Relaxed structures from a DFT study of the Σ35 (513)[11-2] symmetric tilt grain boundary in bcc W

They can include metastable forms and reference structures, such as a clean host or a free molecule. Learned potentials proposed many of the starting structures, and made any amorphous part.

One form of the boundary (W94), relaxed in r2SCAN:
94
Lattice="7.7624 0 0 -1.2937 7.6538 0 0 0 25.894" pbc="T T T"
W 5.165 5.185 0.015
W 6.458 2.785 0.289
W -0.013 0.384 0.544
W -0.017 5.634 0.817
W 1.277 3.231 1.08
W 2.566 0.81 1.341
W 2.566 6.07 1.625
W 3.868 3.665 1.877
W 5.153 1.259 2.131
W 5.174 6.48 2.408
W 6.46 4.099 2.74
W -0.003 1.705 2.965
W -0.027 6.948 3.248
W 1.241 4.561 3.483
W 2.578 2.121 3.693
W 2.554 7.403 4.042
W 3.921 4.992 4.285
W 5.171 2.478 4.545
W 6.444 0.058 4.662
W 6.433 5.408 5.33
W -0.044 3.028 5.428
W 1.346 0.75 5.766
W 1.308 5.99 5.838
W 2.614 3.502 5.873
W 6.542 0.86 6.983
W 5.182 3.321 7.047
W 3.954 5.661 7.235
W 3.889 0.282 7.485
W 2.576 2.541 8.097
W 1.314 5 8.2
W 0.006 7.437 8.325
W -0.012 2.286 8.703
W 6.478 4.703 8.897
W 5.193 7.074 9.207
W 5.172 1.834 9.487
W 3.911 4.245 9.757
W 2.602 6.624 9.968
W 2.6 1.331 10.322
W 1.302 3.783 10.577
W 0.004 6.183 10.803
W 0.006 0.934 11.086
W 6.477 3.348 11.353
W 5.192 5.751 11.612
W 5.189 0.504 11.887
W 3.896 2.91 12.165
W 2.603 5.31 12.417
W 2.599 0.048 12.697
W 1.303 2.469 12.962
W 0.011 4.869 13.236
W 6.482 7.27 13.491
W 6.486 2.02 13.764
W 5.192 4.423 14.027
W 3.903 6.844 14.288
W 3.902 1.584 14.572
W 2.6 3.989 14.824
W 1.315 6.395 15.078
W 1.295 1.173 15.355
W 0.008 3.555 15.687
W 6.472 5.949 15.912
W 6.496 0.706 16.195
W 5.227 3.093 16.43
W 3.891 5.532 16.64
W 3.914 0.251 16.989
W 2.548 2.662 17.232
W 1.297 5.176 17.492
W 0.024 7.596 17.609
W 0.036 2.246 18.277
W 6.513 4.626 18.375
W 5.123 6.904 18.713
W 5.161 1.664 18.785
W 3.855 4.152 18.82
W -0.073 6.794 19.93
W 1.287 4.333 19.994
W 2.514 1.993 20.182
W 2.579 7.372 20.432
W 3.893 5.113 21.044
W 5.155 2.653 21.147
W 6.463 0.217 21.272
W 6.481 5.368 21.65
W -0.01 2.951 21.844
W 1.276 0.58 22.154
W 1.296 5.82 22.434
W 2.558 3.409 22.704
W 3.867 1.03 22.915
W 3.869 6.323 23.269
W 5.167 3.871 23.524
W 6.465 1.471 23.75
W 6.463 6.72 24.033
W -0.008 4.306 24.3
W 1.277 1.903 24.559
W 1.28 7.15 24.834
W 2.573 4.744 25.112
W 3.865 2.343 25.364
W 3.869 7.605 25.644

One form of the boundary (W94), relaxed in r2SCAN:
94
Lattice="7.7624 0 0 -1.2937 7.6538 0 0 0 25.9045" pbc="T T T"
W 4.543 5.784 0.011
W 5.839 3.381 0.284
W 7.132 0.975 0.567
W -0.628 6.224 0.819
W 0.667 3.833 1.086
W 1.962 1.416 1.347
W 1.963 6.666 1.642
W 3.257 4.269 1.882
W 4.539 1.861 2.165
W 4.549 7.107 2.427
W 5.834 4.688 2.685
W 7.125 2.293 2.968
W -0.627 7.551 3.223
W 0.658 5.13 3.48
W 1.973 2.706 3.72
W 3.26 0.32 4.07
W 3.266 5.587 4.313
W 4.532 3.178 4.602
W 5.797 0.788 4.827
W 5.849 6 5.03
W 7.129 3.631 5.371
W 0.772 1.233 5.651
W 0.705 6.37 5.908
W 1.978 3.873 5.983
W 3.194 6.96 6.818
W 4.599 4.675 7.098
W 5.846 2.214 7.163
W 5.9 7.366 7.188
W 3.182 1.987 7.725
W 1.952 4.661 8.301
W 0.627 7.052 8.438
W 0.644 1.737 8.656
W -0.674 4.066 8.838
W 5.775 6.364 9.415
W 5.791 1.134 9.522
W 4.509 3.576 9.678
W 3.198 6.051 10.043
W 3.222 0.799 10.272
W 1.927 3.184 10.546
W 0.612 5.597 10.851
W 0.634 0.359 11.119
W 7.095 2.747 11.327
W 5.802 5.114 11.652
W 4.5 7.562 11.927
W 4.506 2.306 12.149
W 3.212 4.704 12.429
W 1.917 7.116 12.708
W 1.925 1.87 12.963
W 0.63 4.273 13.237
W -0.663 6.678 13.52
W 7.097 1.429 13.771
W 5.801 3.821 14.039
W 4.507 6.238 14.299
W 4.506 0.988 14.594
W 3.212 3.385 14.834
W 1.93 5.793 15.117
W 1.92 0.547 15.379
W 0.635 2.966 15.638
W -0.657 5.361 15.921
W 7.096 0.103 16.175
W 5.81 2.524 16.432
W 4.495 4.948 16.672
W 3.209 7.334 17.022
W 3.203 2.067 17.265
W 1.936 4.476 17.555
W 0.672 6.866 17.779
W 0.619 1.653 17.982
W -0.66 4.023 18.324
W 5.697 6.421 18.603
W 5.764 1.284 18.86
W 4.491 3.781 18.935
W 3.275 0.694 19.77
W 0.569 0.287 20.141
W 1.87 2.979 20.05
W 0.623 5.44 20.115
W 3.287 5.667 20.678
W 4.516 2.993 21.253
W 5.842 0.602 21.391
W 5.825 5.917 21.608
W 7.142 3.587 21.79
W 0.694 1.29 22.367
W 0.678 6.52 22.474
W 1.959 4.077 22.631
W 3.271 1.602 22.995
W 3.247 6.855 23.224
W 4.542 4.47 23.498
W 5.857 2.057 23.804
W 5.835 7.294 24.071
W -0.627 4.907 24.28
W 0.667 2.54 24.605
W 1.969 0.092 24.879
W 1.963 5.348 25.101
W 3.257 2.95 25.382
W 4.552 0.537 25.66

One form of the boundary (W94), relaxed in r2SCAN:
94
Lattice="7.7624 0 0 -1.2937 7.6538 0 0 0 25.8825" pbc="T T T"
W 6.44 2.103 0.268
W 6.435 7.349 0.53
W -0.031 4.948 0.793
W 1.259 2.554 1.05
W 2.554 0.127 1.313
W 2.563 5.395 1.614
W 3.857 2.996 1.856
W 5.141 0.582 2.145
W 5.155 5.83 2.417
W 6.427 3.432 2.671
W -0.047 1.013 2.928
W -0.034 6.268 3.218
W 1.264 3.856 3.445
W 2.557 1.395 3.649
W 2.566 6.698 4.056
W 3.875 4.335 4.286
W 5.126 1.936 4.577
W 5.136 7.171 4.821
W 6.45 4.824 5.132
W -0.044 2.391 5.278
W 0.03 7.487 5.72
W 1.326 5.063 5.821
W 2.553 2.502 5.862
W 6.581 0.945 7.023
W 5.165 3.512 6.989
W 3.946 5.922 6.959
W 3.931 0.778 7.474
W 2.62 3.454 8.09
W 1.322 5.895 8.199
W 1.346 0.659 8.299
W -0.004 2.969 8.587
W 6.469 5.34 8.749
W 5.184 7.647 9.304
W 5.217 2.426 9.448
W 3.952 4.912 9.727
W 2.605 7.3 9.994
W 2.624 2.038 10.296
W 1.298 4.469 10.553
W 0.007 6.867 10.786
W 0.036 1.633 11.051
W 6.505 4.025 11.285
W 5.215 6.409 11.604
W 5.204 1.182 11.873
W 3.915 3.578 12.13
W 2.611 5.983 12.398
W 2.612 0.729 12.677
W 1.321 3.143 12.936
W 0.029 5.551 13.21
W 0.034 0.305 13.471
W 6.5 2.706 13.734
W 5.21 5.1 13.991
W 3.915 7.527 14.255
W 3.906 2.259 14.555
W 2.612 4.658 14.797
W 1.328 7.072 15.087
W 1.313 1.823 15.358
W 0.041 4.222 15.612
W 6.516 6.641 15.87
W 6.503 1.386 16.159
W 5.204 3.798 16.387
W 3.912 6.259 16.59
W 3.903 0.955 16.998
W 2.593 3.319 17.227
W 1.343 5.718 17.518
W 1.332 0.483 17.762
W 0.019 2.83 18.073
W 6.513 5.263 18.22
W 6.439 0.166 18.662
W 5.142 2.59 18.762
W 3.915 5.151 18.803
W 2.523 1.732 19.9
W 1.303 4.142 19.93
W -0.113 6.709 19.965
W 2.537 6.876 20.415
W 3.849 4.2 21.032
W 5.147 1.759 21.14
W 5.123 6.995 21.24
W 6.473 4.684 21.528
W 0 2.314 21.69
W 1.284 0.007 22.246
W 1.252 5.228 22.39
W 2.517 2.742 22.668
W 3.864 0.354 22.935
W 3.845 5.616 23.237
W 5.17 3.185 23.495
W 6.461 0.786 23.727
W 6.433 6.021 23.992
W -0.036 3.629 24.227
W 1.254 1.245 24.545
W 1.265 6.472 24.814
W 2.553 4.076 25.071
W 3.858 1.671 25.34
W 3.857 6.924 25.618
W 5.148 4.511 25.877

One form of the boundary (W94), relaxed in r2SCAN:
94
Lattice="7.7624 0 0 -1.2937 7.6538 0 0 0 25.9045" pbc="T T T"
W 4.543 5.784 0.055
W 5.839 3.38 0.328
W 7.132 0.975 0.611
W -0.629 6.224 0.862
W 0.667 3.833 1.13
W 1.962 1.416 1.39
W 1.963 6.666 1.686
W 3.256 4.269 1.926
W 4.538 1.86 2.208
W 4.549 7.106 2.471
W 5.834 4.687 2.729
W 7.125 2.293 3.012
W -0.627 7.551 3.267
W 0.658 5.129 3.523
W 1.973 2.706 3.764
W 3.259 0.32 4.113
W 3.266 5.587 4.356
W 4.532 3.178 4.646
W 5.797 0.788 4.87
W 5.849 6 5.073
W 7.129 3.631 5.415
W 0.772 1.232 5.694
W 1.978 3.873 6.027
W 0.705 6.37 5.951
W 3.194 6.96 6.862
W 4.599 4.675 7.142
W 5.846 2.213 7.207
W 5.9 7.366 7.232
W 3.182 1.987 7.769
W 1.952 4.661 8.344
W 0.627 7.052 8.482
W 0.644 1.737 8.7
W -0.674 4.067 8.881
W 5.775 6.364 9.459
W 5.791 1.134 9.566
W 4.51 3.577 9.722
W 3.198 6.052 10.087
W 3.222 0.799 10.315
W 1.927 3.184 10.59
W 0.612 5.597 10.895
W 0.634 0.36 11.162
W 7.095 2.747 11.371
W 5.802 5.114 11.696
W 4.5 7.562 11.971
W 4.506 2.306 12.192
W 3.212 4.704 12.473
W 1.917 7.117 12.752
W 1.926 1.87 13.007
W 0.63 4.273 13.28
W -0.663 6.679 13.563
W 7.097 1.43 13.814
W 5.802 3.821 14.082
W 4.507 6.238 14.343
W 4.506 0.988 14.638
W 3.212 3.385 14.878
W 1.93 5.793 15.161
W 1.92 0.547 15.423
W 0.635 2.966 15.681
W -0.656 5.361 15.964
W 7.096 0.103 16.219
W 5.81 2.524 16.476
W 4.496 4.948 16.716
W 3.209 7.334 17.066
W 3.203 2.067 17.309
W 1.937 4.476 17.598
W 0.672 6.866 17.823
W 0.62 1.653 18.026
W -0.66 4.023 18.367
W 5.697 6.421 18.646
W 5.764 1.284 18.903
W 4.491 3.781 18.979
W 3.275 0.694 19.814
W 1.87 2.979 20.094
W 0.569 0.288 20.184
W 0.623 5.44 20.159
W 3.287 5.667 20.721
W 4.516 2.993 21.297
W 5.842 0.602 21.434
W 5.825 5.917 21.652
W 7.142 3.587 21.833
W 0.694 1.29 22.411
W 0.678 6.519 22.518
W 1.959 4.077 22.674
W 3.271 1.602 23.039
W 3.247 6.855 23.268
W 4.542 4.469 23.542
W 5.857 2.057 23.847
W 5.835 7.294 24.115
W -0.627 4.907 24.323
W 0.667 2.54 24.648
W 1.968 0.091 24.923
W 1.963 5.348 25.144
W 3.257 2.95 25.425
W 4.552 0.537 25.704

One form of the boundary (W192), relaxed in r2SCAN:
192
Lattice="15.5248 0 0 -1.2937 7.6538 0 0 0 26.447" pbc="T T T"
W 12.883 5.145 0.039
W 14.182 2.737 0.29
W 6.427 2.768 0.272
W -0.043 0.339 0.547
W 7.716 0.365 0.56
W -0.043 5.591 0.783
W 7.704 5.607 0.838
W 1.251 3.192 1.05
W 8.994 3.198 1.124
W 2.541 0.796 1.306
W 10.29 0.782 1.4
W 2.548 6.028 1.571
W 10.279 6.029 1.663
W 3.846 3.648 1.856
W 11.576 3.617 1.926
W 5.138 1.257 2.101
W 12.881 1.21 2.196
W 5.146 6.478 2.419
W 12.874 6.461 2.409
W 14.189 4.012 2.656
W 6.439 4.104 2.746
W -0.051 1.658 2.971
W 7.732 1.685 3.003
W -0.041 6.915 3.186
W 7.689 6.914 3.298
W 1.24 4.519 3.453
W 8.969 4.519 3.55
W 2.519 2.141 3.665
W 10.305 2.077 3.807
W 2.539 7.346 3.884
W 10.291 7.336 4.096
W 11.584 4.933 4.311
W 3.868 5.001 4.301
W 5.186 2.601 4.494
W 6.401 0.079 4.74
W 12.905 2.45 4.654
W 14.189 0.001 4.805
W 14.169 5.238 4.88
W 6.361 5.426 5.391
W -0.042 2.962 5.482
W 7.673 3.012 5.523
W 1.242 0.609 5.6
W 9.024 0.675 5.825
W 8.991 5.923 5.942
W 1.335 6 5.933
W 3.866 1.099 6.026
W 10.342 3.497 6.05
W 2.551 3.57 5.99
W 11.635 0.789 6.614
W 14.335 6.14 7.126
W 6.551 0.819 7.17
W 14.266 1.006 7.166
W 13.004 3.464 7.227
W 5.265 3.235 7.318
W 4.008 5.548 7.435
W 11.623 5.75 7.477
W 3.939 0.121 8.207
W 10.393 2.532 8.315
W 2.667 2.617 8.32
W 9.109 5.048 8.376
W 1.355 5.065 8.445
W 7.828 7.46 8.485
W 0.049 7.589 8.782
W 7.798 2.285 8.926
W 0.053 2.358 8.957
W 6.527 4.712 9.132
W 14.28 4.719 9.28
W 5.262 7.06 9.47
W 12.919 7.165 9.497
W 12.947 1.891 9.707
W 5.258 1.856 9.814
W 3.967 4.244 10.03
W 11.682 4.286 9.986
W 10.377 6.657 10.221
W 2.66 6.592 10.401
W 2.645 1.403 10.643
W 10.388 1.356 10.562
W 9.086 3.799 10.799
W 1.345 3.816 10.863
W 7.807 6.204 11.05
W 0.034 6.227 11.138
W 7.812 0.951 11.348
W 0.032 0.987 11.376
W 6.528 3.374 11.628
W 14.268 3.379 11.627
W 5.25 5.77 11.905
W 12.971 5.794 11.877
W 12.962 0.543 12.135
W 5.244 0.523 12.208
W 11.676 2.946 12.408
W 3.948 2.939 12.475
W 10.387 5.34 12.655
W 2.653 5.33 12.755
W 10.382 0.077 12.947
W 2.647 0.092 13.008
W 9.094 2.488 13.22
W 1.348 2.509 13.262
W 0.049 4.917 13.514
W 7.804 4.886 13.496
W 6.515 7.289 13.783
W 14.274 7.315 13.771
W 14.274 2.063 14.006
W 6.527 2.047 14.061
W 5.238 4.456 14.347
W 12.98 4.462 14.273
W 11.69 6.858 14.53
W 3.941 6.872 14.624
W 11.683 1.626 14.794
W 3.952 1.625 14.886
W 2.655 4.037 15.15
W 10.385 4.006 15.079
W 9.093 6.397 15.325
W 1.35 6.444 15.419
W 1.357 1.193 15.633
W 9.085 1.176 15.642
W 0.042 3.642 15.88
W 7.792 3.55 15.969
W 6.499 5.968 16.227
W 14.282 5.996 16.195
W 14.272 0.739 16.409
W 6.542 0.74 16.522
W 12.991 3.135 16.676
W 5.262 3.135 16.773
W 11.712 5.513 16.888
W 3.926 5.577 17.03
W 11.692 0.308 17.107
W 3.94 0.317 17.319
W 2.647 2.721 17.534
W 10.363 2.653 17.525
W 9.045 5.053 17.718
W 1.326 5.204 17.878
W 1.336 -0.001 18.029
W 7.83 7.575 17.963
W 0.062 2.416 18.104
W 7.87 2.227 18.615
W 6.558 4.642 18.747
W 14.273 4.692 18.705
W 12.989 7.045 18.823
W 5.207 6.979 19.048
W 5.24 1.731 19.166
W 12.896 1.654 19.157
W 11.68 4.084 19.214
W 10.365 6.555 19.25
W 3.889 4.157 19.273
W 2.596 6.865 19.838
W -0.104 1.514 20.349
W -0.035 6.647 20.39
W 7.68 6.835 20.394
W 1.227 4.19 20.45
W 8.966 4.419 20.541
W 2.608 1.904 20.7
W 10.223 2.106 20.658
W 10.292 7.533 21.431
W 11.564 5.036 21.543
W 3.838 5.122 21.538
W 5.122 2.606 21.6
W 6.403 0.194 21.709
W 12.876 2.589 21.668
W 14.182 0.065 22.005
W 6.433 5.368 22.149
W 14.178 5.296 22.181
W 7.704 2.942 22.355
W -0.049 2.935 22.503
W 1.312 0.488 22.721
W 8.969 0.594 22.694
W 1.284 5.762 22.931
W 8.973 5.797 23.038
W 2.549 3.368 23.21
W 10.265 3.41 23.253
W 3.854 0.997 23.445
W 11.571 1.062 23.624
W 3.843 6.298 23.786
W 11.586 6.25 23.867
W 5.145 3.855 24.022
W 12.886 3.838 24.086
W 6.424 1.449 24.273
W 14.197 1.426 24.362
W 6.419 6.703 24.571
W 14.199 6.667 24.6
W -0.037 4.275 24.851
W 7.703 4.28 24.851
W 1.26 1.86 25.101
W 8.981 1.883 25.128
W 1.269 7.111 25.358
W 8.987 7.131 25.432
W 2.555 4.708 25.632
W 10.283 4.715 25.699
W 3.844 2.314 25.879
W 11.578 2.324 25.979
W 3.849 7.577 26.171
W 11.584 7.562 26.232
W 5.138 5.166 26.443

One form of the boundary (W94), relaxed in r2SCAN:
94
Lattice="7.7624 0 0 -1.2937 7.6538 0 0 0 25.86" pbc="T T T"
W 5.59 0.989 0.232
W 5.59 6.23 0.511
W 6.89 3.823 0.797
W 0.418 1.447 1.039
W 0.416 6.681 1.275
W 1.718 4.267 1.592
W 3.02 1.879 1.86
W 3.008 7.124 2.107
W 4.303 4.712 2.401
W 5.584 2.285 2.658
W 5.573 7.506 2.869
W 6.891 5.145 3.198
W 0.434 2.779 3.533
W 1.714 0.359 3.608
W 1.746 5.647 3.903
W 3.019 3.199 4.329
W 4.253 0.72 4.656
W 4.246 5.951 4.921
W 5.615 3.579 5.013
W 6.853 1.057 5.128
W -0.6 6.556 5.524
W 1.919 1.411 5.98
W 1.164 4.673 6.178
W -0.26 2.559 6.993
W 6.088 4.882 7.202
W 4.804 7.337 7.288
W 4.734 2.043 7.358
W 3.462 4.453 7.677
W 2.14 6.877 7.843
W 2.203 1.678 8.467
W 0.897 4.074 8.751
W -0.383 6.482 8.821
W 7.324 1.186 9.225
W 6.026 3.579 9.482
W 4.738 6.002 9.678
W 4.739 0.747 9.909
W 3.473 3.181 10.222
W 2.191 5.595 10.457
W 2.172 0.312 10.752
W 0.871 2.743 11.083
W -0.419 5.147 11.309
W 6.046 7.528 11.559
W 6.036 2.291 11.841
W 4.751 4.704 12.104
W 3.461 7.105 12.351
W 3.463 1.856 12.631
W 2.171 4.264 12.912
W 0.879 6.665 13.162
W 0.879 1.424 13.441
W -0.421 3.831 13.727
W 6.05 6.207 13.969
W 6.053 0.973 14.205
W 4.75 3.387 14.522
W 3.448 5.775 14.79
W 3.461 0.529 15.037
W 2.166 2.942 15.331
W 0.885 5.369 15.588
W 0.896 0.148 15.799
W -0.422 2.509 16.128
W 6.034 4.875 16.463
W 4.755 7.295 16.538
W 4.722 2.007 16.833
W 3.45 4.455 17.259
W 2.215 6.934 17.586
W 2.223 1.703 17.851
W 0.853 4.075 17.943
W -0.384 6.597 18.058
W 7.069 1.097 18.454
W 4.549 6.243 18.91
W 5.305 2.981 19.108
W 6.729 5.095 19.923
W 0.381 2.772 20.133
W 1.664 0.316 20.218
W 1.735 5.611 20.288
W 3.007 3.201 20.607
W 4.329 0.777 20.773
W 4.266 5.976 21.397
W 5.571 3.58 21.681
W 6.852 1.172 21.751
W -0.855 6.468 22.155
W 0.442 4.075 22.412
W 1.731 1.652 22.608
W 1.73 6.907 22.839
W 2.995 4.473 23.152
W 4.278 2.058 23.387
W 4.296 7.342 23.682
W 5.598 4.911 24.013
W 6.888 2.507 24.239
W 0.423 0.126 24.489
W 0.433 5.363 24.771
W 1.718 2.95 25.034
W 3.008 0.549 25.281
W 3.006 5.798 25.561
W 4.297 3.39 25.842

The cleaved cell (W94), relaxed in r2SCAN:
94
Lattice="7.7624 0 0 -1.2937 7.6538 0 0 0 38.894" pbc="T T F"
W 6.418 0.671 7.034
W 5.152 3.037 7.277
W 3.885 5.465 7.489
W 3.922 0.228 7.715
W 2.626 2.628 7.957
W 1.331 5.083 8.226
W 0.021 7.514 8.435
W 0.005 2.261 8.662
W 6.485 4.66 8.92
W 5.191 7.06 9.219
W 5.17 1.82 9.516
W 3.89 4.222 9.77
W 2.589 6.626 10.036
W 2.578 1.381 10.286
W 1.289 3.795 10.55
W -0.01 6.204 10.819
W -0.005 0.959 11.099
W 6.476 3.36 11.366
W 5.183 5.751 11.652
W 5.183 0.502 11.924
W 3.886 2.904 12.183
W 2.589 5.303 12.442
W 2.588 0.058 12.708
W 1.298 2.47 12.972
W 0.007 4.87 13.25
W 6.483 7.276 13.513
W 6.48 2.028 13.786
W 5.184 4.427 14.044
W 3.896 6.856 14.308
W 3.896 1.594 14.59
W 2.596 3.999 14.84
W 1.311 6.403 15.093
W 1.292 1.184 15.369
W 0.002 3.562 15.7
W 6.465 5.956 15.926
W 6.489 0.711 16.209
W 5.221 3.099 16.449
W 3.886 5.538 16.656
W 3.909 0.254 17.011
W 2.54 2.665 17.25
W 1.29 5.184 17.508
W 0.016 7.603 17.62
W 0.035 2.246 18.303
W 6.509 4.63 18.401
W 5.124 6.908 18.73
W 5.16 1.67 18.799
W 3.849 4.164 18.834
W -0.062 6.815 19.941
W 1.294 4.347 20.01
W 2.519 1.999 20.189
W 2.588 7.383 20.445
W 3.903 5.129 21.057
W 5.161 2.673 21.157
W 6.472 0.235 21.286
W 6.49 5.384 21.659
W 0.002 2.966 21.852
W 1.286 0.598 22.17
W 1.306 5.841 22.447
W 2.569 3.431 22.721
W 3.878 1.054 22.933
W 3.879 6.347 23.285
W 5.18 3.896 23.535
W 6.478 1.495 23.763
W 6.475 6.746 24.048
W 0.003 4.333 24.308
W 1.289 1.927 24.57
W 1.292 7.176 24.847
W 2.587 4.77 25.122
W 3.883 2.365 25.376
W 3.882 7.627 25.658
W 5.174 5.209 25.925
W 6.462 2.8 26.185
W -0.006 0.398 26.448
W -0.005 5.649 26.708
W 1.293 3.245 26.969
W 2.586 0.845 27.241
W 2.585 6.109 27.534
W 3.868 3.705 27.794
W 5.155 1.299 28.073
W 5.163 6.543 28.348
W 6.451 4.126 28.608
W -0.007 1.72 28.856
W -0.002 6.969 29.123
W 1.278 4.566 29.379
W 2.595 2.155 29.675
W 2.594 7.41 29.974
W 3.876 5.008 30.232
W 5.189 2.611 30.463
W 6.495 0.174 30.665
W 6.498 5.375 30.941
W 0.031 2.976 31.179
W 1.286 0.555 31.403
W 1.262 5.785 31.617
W 2.53 3.421 31.86
